Relaxed crystal structures

LaSnO (P4/nmm), relaxed in r2SCAN:
{"group": "P4/nmm", "origin": 2, "cell": {"a": 4.248, "c": 8.123}, "sites": [["La", "2c", 0.25, 0.25, 0.14], ["Sn", "2b", 0.75, 0.25, 0.5], ["O", "2a", 0.75, 0.25, 0]]}

Er2CO (C2/c), relaxed in r2SCAN:
{"group": "C2/c", "cell": {"a": 6.889, "b": 13.804, "c": 5.99, "beta": 124.94}, "sites": [["Er", "8f", 0.2455, 0.0622, 0.2408], ["Er", "8f", 0.2498, 0.3127, 0.2411], ["C", "4e", 0, 0.6866, 0.25], ["C", "4e", 0, 0.9382, 0.25], ["O", "4e", 0, 0.1878, 0.25], ["O", "4e", 0, 0.4374, 0.25]]}

Er2CO (R-3m), relaxed in r2SCAN:
{"group": "R-3m", "cell": {"a": 3.469, "c": 16.848}, "sites": [["Er", "6c", 0, 0, 0.2532], ["C", "3a", 0, 0, 0], ["O", "3b", 0, 0, 0.5]]}
